Relaxed structures from a DFT study of these cases:
- Al on In's site with added H near the interface of amorphous HfO2 on amorphous In2O3
- Al on In's site near the interface of amorphous HfO2 on amorphous In2O3

They can include metastable forms and reference structures, such as a clean host or a free molecule. Learned potentials proposed many of the starting structures, and made any amorphous part.

A periodic cell (AlHf40In51O158, charge -1, net moment 1 μB), relaxed in HSE06:
250
Lattice="11 0 0 0 11 0 0 0 26.2338" pbc="T T T"
O 10.872 9.486 0.026
Hf 7.705 8.115 0.249
Hf 5.511 5.54 0.336
O 9.498 7.152 0.287
O 5.777 9.467 0.268
O 10.98 4.537 0.417
O 3.817 6.491 0.524
In 9.821 0.229 0.622
O 1.044 0.849 0.557
O 7.734 0.821 0.71
In 1.747 5.702 0.694
O 2.704 3.685 0.984
O 2.748 9.726 1.091
In 5.734 0.362 1.39
In 0.761 2.885 1.401
In 4.236 8.327 1.412
O 3.788 1.303 1.599
O 6.459 7.157 1.613
O 8.652 9.326 1.688
O 9.896 1.959 1.888
In 10.724 8.367 1.938
In 7.957 2.896 2.035
O 5.558 4.651 2.105
O 1.514 7.306 2.114
In 2.122 0.177 2.455
O 6.132 2.057 2.588
In 4.207 3.101 2.698
O 1.037 4.82 2.887
O 8.3 4.786 2.915
O 0.219 10.203 3.098
O 5.674 10.245 3.23
O 1.365 1.986 3.273
In 6.577 5.939 3.429
O 4.207 7.611 3.387
In 7.505 9.259 3.377
In 10.162 5.348 3.608
O 10.059 7.449 3.744
In 2.361 6.506 3.837
In 10.287 1.456 3.922
O 8.262 2.082 4.088
O 3.502 4.545 4.175
In 6.375 1.013 4.548
O 7.211 7.598 4.458
O 2.705 10.601 4.488
O 4.402 2.059 4.633
O 10.448 3.452 4.719
In 1.583 3.65 4.652
In 4.244 9.09 4.88
O 7.947 10.512 4.946
In 0.835 9.653 5.08
O 2.263 8.091 5.344
O 6.451 5.045 5.402
In 8.364 3.594 5.58
O 1.312 5.616 5.603
In 8.991 7.542 5.629
O 10.724 0.512 5.699
O 9.276 5.512 5.689
In 4.821 3.773 5.806
In 3.249 0.924 6.103
O 5.134 10.725 6.131
O 6.725 2.431 6.212
O 1.861 2.579 6.406
O 10.391 8.916 6.476
O 4.682 7.942 6.652
In 9.032 10.573 6.687
In 2.662 6.763 7.04
In 10.804 5.019 7.064
In 6.077 6.355 7.152
O 7.641 7.887 7.182
O 4.221 5.237 7.251
O 9.697 3.166 7.44
In 0.383 1.612 7.53
O 4.251 2.376 7.453
O 1.939 10.929 7.552
In 6.051 1.383 7.833
In 5.809 9.35 7.846
O 7.463 10.79 8.091
O 1.606 5.056 8.192
O 10.195 0.116 8.406
O 10.116 6.487 8.397
In 3.015 3.642 8.545
O 7.319 5.177 8.631
O 1.713 7.706 8.619
In 0.398 9.28 8.586
O 4.784 10.944 8.951
In 8.304 7.222 9.124
O 6.046 7.701 9.129
O 1.575 2.177 9.358
In 8.75 3.529 9.357
In 2.737 0.354 9.516
O 6.658 2.402 9.566
In 0.731 6.081 9.796
O 9.616 8.909 9.772
O 10.503 4.359 10.029
In 8.738 10.836 10.066
O 4.078 4.167 10.216
In 6.071 4.473 10.183
O 1.446 9.999 10.371
O 9.352 1.827 10.612
In 5.69 0.809 10.756
O 6.797 10.028 10.875
In 0.429 2.886 11.106
O 7.982 7.34 11.238
O 3.666 7.409 11.188
In 5.752 7.987 11.173
O 3.724 0.998 11.265
O 7.854 4.239 11.324
O 0.499 7.251 11.519
O 1.674 4.844 11.572
O 5.781 5.886 11.741
In 2.111 8.602 11.704
In 9.736 8.355 11.895
In 3.688 5.425 11.964
O 9.103 10.383 12.241
In 8.326 2.538 12.423
O 6.676 1.253 12.485
O 1.199 1.803 12.748
In 7.718 5.848 12.736
In 3.241 2.098 12.922
O 10.209 3.638 12.875
In 0.234 5.499 13.029
O 4.434 3.704 13.129
O 5.776 8.731 13.17
In 7.113 10.319 13.157
O 9.527 6.799 13.436
O 3.039 9.013 13.498
O 0.046 9.228 13.488
Al 9.979 10.694 13.839
O 9.256 1.405 13.989
O 7.213 3.439 14.171
O 3.983 6.097 14.163
O 1.405 4.103 14.358
Hf 0.145 2.552 14.489
O 3.583 0.928 14.582
O 6.756 5.963 14.575
Hf 4.481 8.119 14.712
O 8.79 9.511 14.683
In 2.091 10.399 14.66
Hf 5.414 4.301 14.799
O 0.823 6.562 14.767
O 0.292 0.414 14.977
O 6.827 0.327 15.153
Hf 10.486 8.033 15.169
Hf 2.426 5.504 15.521
Hf 7.916 2.167 15.598
O 9.69 3.504 15.659
O 6.201 8.399 15.779
O 1.197 8.893 15.784
O 3.578 3.844 15.908
O 3.808 9.739 16.017
Hf 4.867 0.574 16.171
O 5.873 2.585 16.238
O 9.194 6.486 16.262
O 3.348 7.197 16.341
Hf 7.13 6.799 16.449
O 0.98 2.276 16.487
Hf 8.006 10.051 16.533
O 9.087 0.782 16.607
O 5.679 5.332 16.693
O 9.994 9.323 16.926
Hf 9.377 4.677 17.235
Hf 0.058 0.726 17.382
O 8 3.203 17.45
O 1.721 5.019 17.359
Hf 2.291 8.538 17.391
O 6.181 10.667 17.485
O 3.639 1.125 17.629
Hf 2.554 3.095 17.606
O 7.779 8.336 17.767
Hf 6.212 3.958 17.986
O 1.454 10.387 17.958
O 0.66 7.472 18.109
O 7.621 5.575 18.241
O 4.375 3.4 18.543
O 10.591 4.408 18.743
Hf 9.925 8.582 18.839
O 8.437 10.347 18.82
O 1.482 1.681 18.924
O 10.079 1.512 19.021
Hf 6.532 9.649 19.146
O 3.196 9.053 19.199
Hf 1.182 5.805 19.335
Hf 2.899 0.15 19.386
O 5.806 7.818 19.397
O 2.118 3.884 19.617
O 3.1 6.295 19.55
O 9.015 7.169 19.905
O 4.955 10.721 19.935
Hf 0.229 2.908 20.11
O 6.104 4.434 20.071
Hf 7.119 6.365 20.211
O 10.459 9.878 20.27
Hf 8.937 0.558 20.427
Hf 4.07 3.626 20.512
Hf 3.993 7.655 20.525
O 7.201 1.766 20.61
O 0.448 7.422 20.614
O 3.629 1.675 20.805
O 0.263 4.892 21.146
O 7.177 10.209 21.069
O 1.9 10.719 21.219
O 9.595 2.43 21.321
O 8.406 5.104 21.287
O 5.452 6.629 21.507
Hf 5.632 0.743 21.562
Hf 7.416 3.465 21.835
Hf 9.877 6.508 21.839
Hf 0.823 9.066 21.752
O 1.087 2.451 21.979
O 3.192 4.693 21.952
O 7.783 7.551 22.014
O 5.361 2.819 22.138
O 2.743 8.043 22.052
O 9.312 0.087 22.38
O 9.989 8.487 22.652
O 4.245 10.906 22.738
Hf 2.482 1.057 22.808
Hf 8.031 9.526 22.896
Hf 1.311 4.431 22.984
O 6.433 4.768 23.183
O 0.656 6.441 23.153
Hf 10.232 1.754 23.268
Hf 6.444 6.791 23.384
O 6.77 0.289 23.515
O 8.208 2.729 23.488
Hf 4.41 4.391 23.616
O 6.132 8.821 23.627
O 0.825 0.567 23.811
O 3.002 2.803 23.806
O 9.244 6.232 23.917
O 1.115 8.995 23.852
O 10.756 3.625 23.981
O 4.534 6.432 23.98
Hf 2.578 7.28 24.035
O 2.498 5.199 24.446
Hf 5.008 10.284 24.556
Hf 10.443 7.841 24.712
O 8.552 8.975 24.808
O 3.147 0.45 24.87
O 3.472 8.921 24.91
O 9.376 1.091 25.004
Hf 7.448 1.736 25.102
In 9.426 4.693 25.318
O 6.864 6.551 25.41
O 4.973 3.906 25.511
Hf 1.755 10.138 25.536
O 5.491 1.124 25.578
O 1.217 7.256 25.607
In 3.567 2.257 25.883
O 7.891 3.533 26.161

A periodic cell (AlHHf40In51O158, net moment 1 μB), relaxed in r2SCAN:
251
Lattice="11 0 0 0 11 0 0 0 26.2338" pbc="T T T"
O 10.877 9.493 0.007
O 9.509 7.136 0.245
Hf 7.708 8.142 0.213
O 5.829 9.477 0.237
Hf 5.537 5.514 0.314
O 10.978 4.59 0.438
O 3.855 6.488 0.525
In 9.827 0.241 0.612
O 1.068 0.842 0.553
O 7.733 0.869 0.725
In 1.781 5.73 0.664
O 2.721 3.701 0.982
O 2.794 9.707 1.093
In 5.738 0.358 1.38
In 0.775 2.908 1.39
In 4.308 8.319 1.433
O 3.796 1.297 1.585
O 6.482 7.206 1.629
O 8.676 9.343 1.65
O 9.913 1.993 1.861
In 10.737 8.373 1.91
In 7.948 2.894 2.034
O 5.574 4.636 2.086
O 1.538 7.329 2.12
In 2.145 0.173 2.445
O 6.12 2.045 2.613
In 4.202 3.091 2.7
O 1.064 4.832 2.893
O 8.262 4.759 3.01
O 0.212 10.229 3.085
O 5.65 10.184 3.208
O 1.399 1.99 3.268
In 7.509 9.198 3.33
In 6.496 5.96 3.442
O 4.277 7.513 3.407
In 10.166 5.361 3.585
O 10.025 7.478 3.719
In 2.382 6.481 3.833
In 10.315 1.426 3.886
O 8.28 2.014 4.07
O 3.531 4.527 4.191
In 6.385 0.973 4.543
O 7.159 7.597 4.504
O 2.73 10.574 4.476
O 4.399 2.011 4.642
O 10.449 3.444 4.689
In 1.588 3.642 4.659
In 4.284 9.053 4.866
O 7.946 10.449 4.926
In 0.854 9.628 5.056
O 2.295 8.079 5.343
O 6.459 5.016 5.401
In 8.364 3.605 5.499
O 1.329 5.615 5.61
In 8.981 7.558 5.624
O 10.772 0.515 5.692
O 9.29 5.528 5.689
In 4.834 3.724 5.819
In 3.253 0.888 6.107
O 5.161 10.688 6.148
O 6.745 2.414 6.202
O 1.899 2.593 6.43
O 10.414 8.909 6.476
In 9.06 10.591 6.641
O 4.69 7.889 6.667
In 10.815 5.04 7.065
In 6.113 6.317 7.128
In 2.698 6.756 7.056
O 7.637 7.897 7.195
O 4.255 5.187 7.289
O 9.723 3.171 7.42
In 0.398 1.635 7.527
O 4.26 2.313 7.482
O 1.962 10.9 7.581
In 6.075 1.361 7.835
In 5.84 9.322 7.819
O 7.502 10.783 8.086
O 1.636 5.078 8.194
O 10.228 0.115 8.382
O 10.158 6.551 8.388
In 3.034 3.634 8.541
O 7.335 5.198 8.635
In 0.404 9.26 8.563
O 1.789 7.743 8.672
O 4.847 10.887 9.018
In 8.322 7.24 9.146
O 6.101 7.748 9.19
In 8.764 3.573 9.32
O 1.59 2.171 9.366
In 2.759 0.338 9.537
O 6.679 2.396 9.569
In 0.773 6.106 9.804
O 9.621 8.912 9.785
O 10.515 4.411 10.019
In 8.773 10.899 9.965
In 6.072 4.462 10.188
O 4.082 4.102 10.257
O 1.363 10.059 10.45
O 9.364 1.892 10.561
In 5.737 0.813 10.777
In 0.434 2.906 11.084
O 7.054 10.116 11.059
O 3.685 7.373 11.154
In 5.776 7.953 11.214
O 3.749 0.917 11.313
O 7.876 4.263 11.307
O 7.994 7.355 11.301
O 1.692 4.829 11.557
O 0.534 7.256 11.554
H 10.787 10.713 11.603
In 2.171 8.607 11.671
O 5.793 5.864 11.772
In 9.76 8.343 11.91
In 3.7 5.402 11.991
O 9.877 10.65 11.973
In 8.347 2.566 12.407
O 6.644 1.335 12.542
O 1.177 1.773 12.726
In 7.732 5.81 12.786
In 3.225 2.103 12.916
O 10.221 3.655 12.879
In 0.268 5.498 13.021
O 4.454 3.689 13.155
O 5.673 8.767 13.151
In 6.949 10.391 13.267
O 9.541 6.775 13.465
O 2.998 8.95 13.539
O 10.976 9.162 13.581
Al 10.03 10.743 13.868
O 9.245 1.418 13.969
O 7.255 3.519 14.183
O 3.976 6.098 14.18
O 1.466 4.08 14.325
O 8.637 9.697 14.432
Hf 0.167 2.574 14.485
O 3.571 0.934 14.59
O 6.698 6.026 14.59
Hf 4.476 8.119 14.748
In 2.105 10.382 14.709
Hf 5.414 4.313 14.821
O 0.821 6.492 14.827
O 0.312 0.433 14.989
O 6.753 0.404 15.181
Hf 10.498 7.944 15.174
Hf 7.92 2.197 15.604
Hf 2.45 5.491 15.553
O 9.711 3.506 15.669
O 6.279 8.476 15.736
O 1.197 8.857 15.804
O 3.578 3.83 15.934
O 3.824 9.746 16.032
Hf 4.832 0.618 16.196
O 5.874 2.629 16.242
O 9.149 6.46 16.251
O 3.361 7.2 16.378
O 0.987 2.315 16.489
Hf 7.115 6.809 16.471
Hf 7.932 10.043 16.465
O 9.076 0.76 16.565
O 5.659 5.355 16.724
O 9.866 9.215 16.76
Hf 9.376 4.677 17.254
Hf 0.052 0.79 17.388
O 1.714 5.036 17.38
Hf 2.253 8.513 17.43
O 8.006 3.199 17.466
O 6.164 10.688 17.483
Hf 2.545 3.118 17.646
O 3.609 1.146 17.655
O 7.736 8.344 17.787
O 1.399 10.397 17.932
Hf 6.214 3.97 18.009
O 0.604 7.481 18.118
O 7.624 5.582 18.253
O 4.374 3.414 18.557
O 10.585 4.427 18.766
Hf 9.848 8.608 18.768
O 8.443 10.367 18.766
O 1.451 1.697 18.934
O 10.044 1.559 19.008
Hf 6.522 9.667 19.142
O 3.141 9.072 19.229
Hf 2.875 0.16 19.401
Hf 1.167 5.822 19.372
O 5.785 7.836 19.385
O 3.093 6.319 19.528
O 2.111 3.899 19.646
O 9.042 7.182 19.878
O 4.933 10.724 19.928
Hf 0.211 2.928 20.135
O 6.099 4.455 20.084
Hf 7.117 6.389 20.207
O 10.44 9.864 20.225
Hf 8.923 0.573 20.406
Hf 4.065 3.643 20.53
Hf 3.992 7.663 20.53
O 7.184 1.779 20.573
O 0.498 7.396 20.663
O 3.614 1.69 20.802
O 7.184 10.227 21.043
O 0.254 4.897 21.177
O 1.869 10.752 21.216
O 9.56 2.463 21.32
O 8.407 5.12 21.27
O 5.456 6.64 21.511
Hf 5.617 0.76 21.554
Hf 0.816 9.081 21.729
Hf 7.429 3.471 21.815
Hf 9.878 6.517 21.836
O 1.064 2.462 21.996
O 3.184 4.726 21.964
O 7.786 7.581 21.97
O 5.356 2.827 22.141
O 2.756 8.051 22.062
O 9.322 0.106 22.354
O 9.994 8.509 22.633
O 4.232 10.902 22.721
Hf 2.461 1.059 22.824
Hf 8.038 9.546 22.876
Hf 1.303 4.438 23.025
O 6.446 4.768 23.179
O 0.614 6.437 23.221
Hf 10.219 1.776 23.273
Hf 6.496 6.786 23.379
O 6.766 0.306 23.485
O 8.197 2.747 23.484
Hf 4.423 4.404 23.611
O 6.154 8.819 23.622
O 0.805 0.588 23.831
O 2.981 2.822 23.804
O 1.134 9.019 23.825
O 9.169 6.272 23.876
O 10.737 3.647 24.011
O 4.569 6.434 23.989
Hf 2.613 7.299 24.031
O 2.502 5.221 24.482
Hf 5.026 10.292 24.533
Hf 10.463 7.859 24.686
O 8.575 9.008 24.79
O 3.143 0.44 24.858
O 3.511 8.917 24.904
O 9.351 1.099 24.996
Hf 7.433 1.775 25.1
In 9.406 4.773 25.343
O 6.889 6.55 25.416
O 4.982 3.891 25.499
Hf 1.777 10.107 25.545
O 5.491 1.129 25.562
O 1.26 7.34 25.617
In 3.553 2.252 25.873
O 7.86 3.582 26.166

A periodic cell (AlHHf40In51O158, net moment 1 μB), relaxed in r2SCAN:
251
Lattice="11 0 0 0 11 0 0 0 26.2338" pbc="T T T"
O 10.891 9.504 0.005
Hf 7.708 8.162 0.202
O 5.843 9.502 0.224
Hf 5.497 5.545 0.289
O 9.51 7.164 0.256
O 10.963 4.603 0.45
O 1.075 0.855 0.549
O 3.826 6.531 0.528
In 9.832 0.247 0.61
O 7.734 0.886 0.725
In 1.759 5.753 0.707
O 2.712 3.723 0.979
O 2.805 9.714 1.095
In 5.732 0.384 1.366
In 0.773 2.917 1.388
In 4.334 8.347 1.458
O 3.787 1.319 1.572
O 6.463 7.257 1.643
O 8.669 9.373 1.638
O 9.914 2.005 1.85
In 10.704 8.384 1.912
In 7.944 2.897 2.027
O 5.541 4.67 2.065
O 1.498 7.352 2.155
In 2.143 0.186 2.435
O 6.105 2.07 2.606
In 4.181 3.115 2.689
O 1.051 4.849 2.9
O 8.218 4.74 3.073
O 0.198 10.248 3.084
O 5.623 10.179 3.168
O 1.396 2.003 3.274
In 7.483 9.188 3.301
In 6.442 5.974 3.445
O 4.251 7.513 3.424
In 10.144 5.364 3.582
O 9.903 7.463 3.671
In 10.308 1.428 3.872
In 2.357 6.497 3.858
O 8.273 1.993 4.054
O 3.507 4.542 4.193
In 6.368 0.973 4.523
O 7.063 7.627 4.516
O 2.731 10.583 4.455
O 4.382 2.031 4.623
O 10.425 3.451 4.667
In 1.562 3.658 4.678
In 4.28 9.063 4.873
O 7.914 10.434 4.905
In 0.854 9.668 5.056
O 6.433 5.042 5.413
O 2.261 8.101 5.362
In 8.341 3.616 5.461
O 1.293 5.629 5.63
In 8.889 7.54 5.591
O 10.744 0.516 5.688
O 9.278 5.526 5.728
In 4.82 3.741 5.808
In 3.249 0.915 6.079
O 5.166 10.704 6.119
O 6.734 2.421 6.176
O 10.332 8.898 6.375
O 1.863 2.618 6.459
In 9.011 10.619 6.623
O 4.655 7.911 6.673
In 10.786 5.036 7.117
In 2.677 6.791 7.075
In 6.058 6.32 7.159
O 7.615 7.882 7.225
O 4.212 5.196 7.276
O 9.707 3.135 7.413
In 0.373 1.57 7.538
O 4.257 2.331 7.46
O 1.971 10.922 7.51
In 6.061 1.351 7.799
In 5.831 9.306 7.848
O 7.481 10.78 8.089
O 1.63 5.118 8.206
O 10.207 6.689 8.388
In 0.109 8.946 8.419
O 10.222 10.989 8.387
In 2.99 3.618 8.508
O 7.337 5.165 8.627
O 1.785 7.818 8.713
O 4.798 10.89 8.942
In 8.258 7.16 9.168
O 5.994 7.647 9.16
In 8.722 3.479 9.314
In 2.753 0.302 9.434
O 1.553 2.134 9.358
O 6.664 2.382 9.543
In 0.802 6.086 9.845
O 9.53 8.873 9.828
O 10.486 4.392 9.916
In 8.719 10.826 10.041
O 4.041 4.117 10.221
In 6.042 4.446 10.176
O 9.377 1.81 10.584
In 5.673 0.792 10.746
O 1.404 10.109 10.667
O 6.785 10.003 10.893
In 0.409 2.917 11.067
O 3.686 0.954 11.226
In 5.688 7.967 11.201
H 1.024 10.796 11.243
O 7.848 4.222 11.298
O 7.926 7.291 11.275
O 3.561 7.4 11.257
O 0.423 7.218 11.548
O 1.64 4.819 11.555
O 5.739 5.856 11.743
In 9.651 8.324 11.943
In 3.666 5.384 11.987
In 2.004 8.515 11.98
O 9.122 10.391 12.237
In 8.325 2.523 12.406
O 6.653 1.264 12.481
O 1.164 1.725 12.693
O 10.209 3.616 12.839
In 7.679 5.791 12.771
In 3.221 2.073 12.893
In 0.191 5.477 13.048
O 4.437 3.671 13.138
O 5.804 8.691 13.199
In 7.11 10.32 13.157
O 0.114 9.212 13.436
O 9.492 6.785 13.486
O 3.112 9.031 13.61
Al 10.016 10.69 13.827
O 9.273 1.401 13.978
O 7.242 3.493 14.157
O 3.988 6.077 14.176
O 1.428 4.072 14.323
Hf 0.158 2.529 14.486
O 3.62 0.947 14.588
O 6.707 6.01 14.6
O 0.845 6.564 14.735
O 8.857 9.496 14.68
Hf 5.401 4.301 14.815
Hf 4.542 8.091 14.769
In 2.152 10.425 14.779
O 0.309 0.398 14.975
O 6.859 0.326 15.136
Hf 10.501 8.03 15.2
Hf 2.426 5.497 15.524
Hf 7.936 2.179 15.584
O 9.723 3.52 15.631
O 6.264 8.441 15.82
O 1.226 8.858 15.794
O 3.583 3.842 15.912
O 3.856 9.736 16.083
Hf 4.9 0.591 16.188
O 5.893 2.591 16.224
O 9.232 6.503 16.267
O 3.375 7.173 16.367
O 0.993 2.262 16.478
Hf 7.164 6.803 16.475
Hf 8.03 10.055 16.534
O 9.102 0.799 16.594
O 5.693 5.339 16.721
O 10.032 9.358 16.931
Hf 9.414 4.678 17.233
O 1.696 5.013 17.349
Hf 0.066 0.719 17.396
O 8.03 3.207 17.433
Hf 2.317 8.514 17.424
O 6.223 10.701 17.49
O 3.657 1.146 17.628
Hf 2.561 3.094 17.617
O 7.83 8.337 17.787
O 1.501 10.393 17.922
Hf 6.242 3.961 18.001
O 0.666 7.47 18.111
O 7.663 5.577 18.244
O 4.389 3.42 18.533
O 10.596 4.412 18.761
Hf 9.941 8.595 18.84
O 8.458 10.366 18.812
O 1.484 1.677 18.927
O 10.079 1.535 19.016
Hf 6.549 9.662 19.149
O 3.193 9.049 19.236
Hf 2.918 0.154 19.386
Hf 1.191 5.811 19.351
O 5.821 7.823 19.385
O 3.121 6.289 19.531
O 2.127 3.887 19.618
O 9.063 7.159 19.899
O 4.966 10.738 19.912
Hf 0.238 2.915 20.12
O 6.123 4.453 20.069
Hf 7.145 6.381 20.202
O 10.486 9.894 20.259
Hf 8.938 0.584 20.419
Hf 4.082 3.647 20.507
Hf 4.017 7.637 20.535
O 7.204 1.786 20.576
O 0.497 7.426 20.627
O 3.641 1.695 20.792
O 7.186 10.229 21.058
O 0.283 4.908 21.159
O 1.916 10.738 21.212
O 9.585 2.47 21.319
O 8.422 5.121 21.291
Hf 5.632 0.767 21.548
O 5.484 6.624 21.521
Hf 0.853 9.081 21.745
Hf 7.446 3.472 21.822
Hf 9.896 6.522 21.836
O 3.203 4.724 21.948
O 1.087 2.463 21.985
O 7.803 7.589 21.973
O 5.373 2.838 22.134
O 2.776 8.028 22.066
O 9.326 0.115 22.366
O 10.014 8.515 22.638
O 4.253 10.905 22.716
Hf 2.481 1.06 22.813
Hf 8.05 9.55 22.878
Hf 1.322 4.445 23.007
O 6.47 4.763 23.197
O 0.626 6.444 23.207
Hf 10.239 1.779 23.271
Hf 6.527 6.781 23.384
O 6.781 0.311 23.491
O 8.223 2.754 23.488
Hf 4.44 4.404 23.596
O 6.171 8.816 23.633
O 0.822 0.582 23.814
O 2.999 2.823 23.794
O 1.156 9.014 23.836
O 9.172 6.282 23.884
O 10.761 3.652 24.005
O 4.599 6.429 24.016
Hf 2.631 7.295 24.048
O 2.521 5.222 24.458
Hf 5.04 10.298 24.532
Hf 10.471 7.867 24.692
O 8.59 9.023 24.793
O 3.154 0.446 24.852
O 3.524 8.924 24.905
O 9.368 1.107 24.998
Hf 7.446 1.777 25.095
In 9.412 4.761 25.326
O 6.898 6.556 25.433
O 4.974 3.905 25.498
Hf 1.794 10.114 25.546
O 5.495 1.148 25.553
O 1.259 7.325 25.62
In 3.549 2.268 25.862
O 7.872 3.581 26.163

A periodic cell (AlHHf40In51O158, charge +1), relaxed in r2SCAN:
251
Lattice="11 0 0 0 11 0 0 0 26.2338" pbc="T T T"
O 10.889 9.505 0.028
Hf 7.707 8.155 0.225
Hf 5.506 5.541 0.295
O 9.506 7.176 0.291
O 5.823 9.499 0.26
O 10.938 4.586 0.463
O 3.817 6.503 0.54
In 9.814 0.24 0.619
O 1.068 0.857 0.554
O 7.724 0.875 0.729
In 1.747 5.729 0.714
O 2.7 3.713 0.993
O 2.794 9.728 1.118
In 5.723 0.383 1.383
In 0.758 2.899 1.375
In 4.301 8.331 1.432
O 3.782 1.319 1.594
O 6.452 7.238 1.636
O 8.671 9.376 1.666
O 9.902 1.992 1.867
In 10.725 8.396 1.924
In 7.939 2.901 2.025
O 5.554 4.671 2.078
O 1.529 7.365 2.138
In 2.134 0.197 2.455
O 6.104 2.074 2.612
In 4.186 3.126 2.689
O 1.049 4.872 2.896
O 8.22 4.739 3.105
O 0.208 10.252 3.111
O 5.638 10.22 3.225
O 1.381 2.015 3.275
In 7.497 9.235 3.335
In 6.444 6.004 3.443
O 4.268 7.543 3.423
In 10.148 5.382 3.581
O 10.01 7.489 3.723
In 2.364 6.521 3.849
In 10.3 1.445 3.892
O 8.267 2.013 4.059
O 3.508 4.572 4.184
In 6.366 1.003 4.535
O 7.156 7.628 4.495
O 2.723 10.608 4.484
O 4.372 2.065 4.632
O 10.429 3.471 4.691
In 1.569 3.674 4.654
In 4.276 9.097 4.867
O 7.932 10.466 4.942
In 0.851 9.677 5.086
In 8.317 3.666 5.423
O 6.414 5.088 5.413
O 2.277 8.115 5.357
O 1.309 5.643 5.619
In 8.973 7.582 5.614
O 10.74 0.54 5.701
O 9.276 5.552 5.704
In 4.806 3.783 5.808
In 3.238 0.945 6.095
O 5.157 10.755 6.128
O 6.721 2.477 6.165
O 1.866 2.633 6.432
O 10.404 8.934 6.479
O 4.676 7.962 6.66
In 9.036 10.606 6.662
In 10.791 5.039 7.073
In 2.659 6.792 7.065
In 6.075 6.375 7.152
O 7.649 7.942 7.186
O 4.215 5.246 7.282
O 9.709 3.176 7.437
In 0.359 1.656 7.524
O 4.248 2.38 7.46
O 1.923 10.939 7.525
In 6.063 1.404 7.786
In 5.832 9.371 7.83
O 7.47 10.823 8.073
O 1.602 5.107 8.207
O 10.183 0.141 8.404
O 10.157 6.563 8.393
In 3.006 3.672 8.531
O 7.333 5.199 8.616
In 0.374 9.296 8.562
O 1.749 7.766 8.679
O 4.781 10.966 8.925
In 8.316 7.222 9.109
O 6.052 7.695 9.101
O 1.556 2.211 9.348
In 8.745 3.525 9.339
In 2.731 0.394 9.477
O 6.696 2.423 9.521
In 0.739 6.122 9.827
O 9.603 8.936 9.782
O 10.478 4.407 10.029
In 8.719 10.867 10.049
O 4.079 4.097 10.241
In 6.069 4.481 10.168
O 1.409 10.069 10.366
O 9.376 1.832 10.638
In 5.664 0.856 10.716
O 6.794 10.061 10.82
In 0.418 2.929 11.105
O 3.675 7.352 11.068
In 5.749 7.976 11.127
O 7.986 7.312 11.229
O 3.692 0.977 11.265
O 7.857 4.252 11.317
O 1.669 4.884 11.544
O 0.495 7.316 11.586
In 2.193 8.609 11.595
O 5.783 5.89 11.728
In 9.688 8.367 11.887
In 3.703 5.406 11.976
H 0.627 10.508 12.121
O 9.053 10.34 12.313
O 6.651 1.306 12.445
In 8.332 2.567 12.441
O 1.171 1.8 12.73
In 7.712 5.852 12.748
In 3.223 2.129 12.913
O 10.207 3.702 12.912
O 0.484 9.984 12.939
In 0.262 5.539 13.048
O 4.496 3.682 13.113
O 5.78 8.713 13.093
In 7.046 10.353 13.089
O 9.555 6.912 13.503
O 3.074 8.938 13.451
Al 10.041 10.784 13.863
O 9.297 1.43 13.981
O 3.978 6.08 14.128
O 7.255 3.373 14.21
O 1.508 4.072 14.287
O 3.629 0.9 14.53
Hf 0.18 2.591 14.512
In 2.1 10.414 14.545
O 6.742 5.894 14.576
Hf 4.494 8.085 14.661
O 9.174 9.425 14.706
Hf 5.449 4.207 14.815
O 0.792 6.45 14.878
O 6.926 0.22 15.088
O 0.322 0.473 15.075
Hf 10.388 7.827 15.415
Hf 2.479 5.461 15.528
Hf 7.949 2.085 15.631
O 6.278 8.383 15.622
O 1.101 8.902 15.632
O 9.698 3.452 15.711
O 3.612 3.78 15.901
O 3.789 9.706 15.982
Hf 4.878 0.544 16.165
O 5.891 2.492 16.221
O 9.126 6.38 16.294
O 3.367 7.187 16.309
O 1.014 2.367 16.5
Hf 7.068 6.753 16.471
Hf 8.038 9.936 16.521
O 9.125 0.673 16.615
O 5.667 5.261 16.719
O 9.888 9.022 17.043
Hf 9.342 4.601 17.307
Hf 2.292 8.59 17.263
Hf 0.095 0.803 17.373
O 1.823 5.006 17.388
O 7.993 3.104 17.505
O 6.24 10.688 17.454
O 3.615 1.05 17.591
Hf 2.596 3.074 17.632
O 7.534 8.296 17.735
Hf 6.231 3.909 18.044
O 0.744 7.421 18.03
O 1.333 10.341 17.967
O 7.62 5.527 18.282
O 4.416 3.301 18.568
O 10.636 4.411 18.741
O 8.5 10.251 18.837
O 1.494 1.66 18.925
O 10.066 1.552 19.007
Hf 10.137 8.581 19.006
O 3.16 9.008 19.127
Hf 6.553 9.634 19.127
Hf 1.255 5.796 19.312
Hf 2.896 0.11 19.392
O 5.788 7.826 19.456
O 2.139 3.858 19.631
O 3.174 6.212 19.623
O 9.035 7.21 19.893
O 4.935 10.69 19.911
Hf 0.241 2.912 20.123
O 6.09 4.454 20.096
Hf 7.115 6.388 20.231
Hf 8.938 0.562 20.415
O 10.523 9.975 20.379
Hf 4.079 3.636 20.532
O 0.471 7.506 20.543
Hf 4 7.661 20.535
O 7.196 1.781 20.578
O 3.644 1.666 20.799
O 0.29 4.933 21.136
O 7.172 10.223 21.058
O 1.959 10.704 21.227
O 9.59 2.462 21.321
O 8.423 5.119 21.283
Hf 5.62 0.746 21.532
O 5.448 6.629 21.553
Hf 7.439 3.467 21.83
Hf 9.889 6.525 21.837
Hf 0.872 9.091 21.812
O 1.095 2.465 21.981
O 3.196 4.696 21.978
O 7.794 7.568 21.996
O 5.368 2.823 22.148
O 2.765 8.038 22.085
O 9.274 0.135 22.388
O 10.004 8.512 22.654
O 4.259 10.901 22.733
Hf 2.494 1.065 22.817
Hf 8.033 9.551 22.891
Hf 1.318 4.454 22.995
O 6.462 4.764 23.199
O 0.653 6.472 23.152
Hf 10.238 1.772 23.269
Hf 6.491 6.786 23.397
O 6.777 0.303 23.519
O 8.221 2.765 23.501
Hf 4.435 4.39 23.615
O 6.157 8.817 23.651
O 0.819 0.557 23.782
O 3.004 2.81 23.816
O 9.216 6.265 23.896
O 1.147 9.004 23.881
O 10.767 3.646 23.999
O 4.582 6.416 24.054
Hf 2.618 7.282 24.069
O 2.498 5.211 24.469
Hf 5.031 10.299 24.548
Hf 10.454 7.862 24.712
O 8.58 9.019 24.81
O 3.146 0.443 24.862
O 3.513 8.913 24.941
O 9.374 1.118 25.01
Hf 7.439 1.761 25.094
In 9.406 4.721 25.312
O 6.905 6.554 25.435
O 4.971 3.896 25.517
O 5.485 1.143 25.572
O 1.229 7.282 25.624
Hf 1.79 10.123 25.566
In 3.548 2.262 25.877
O 7.859 3.576 26.174
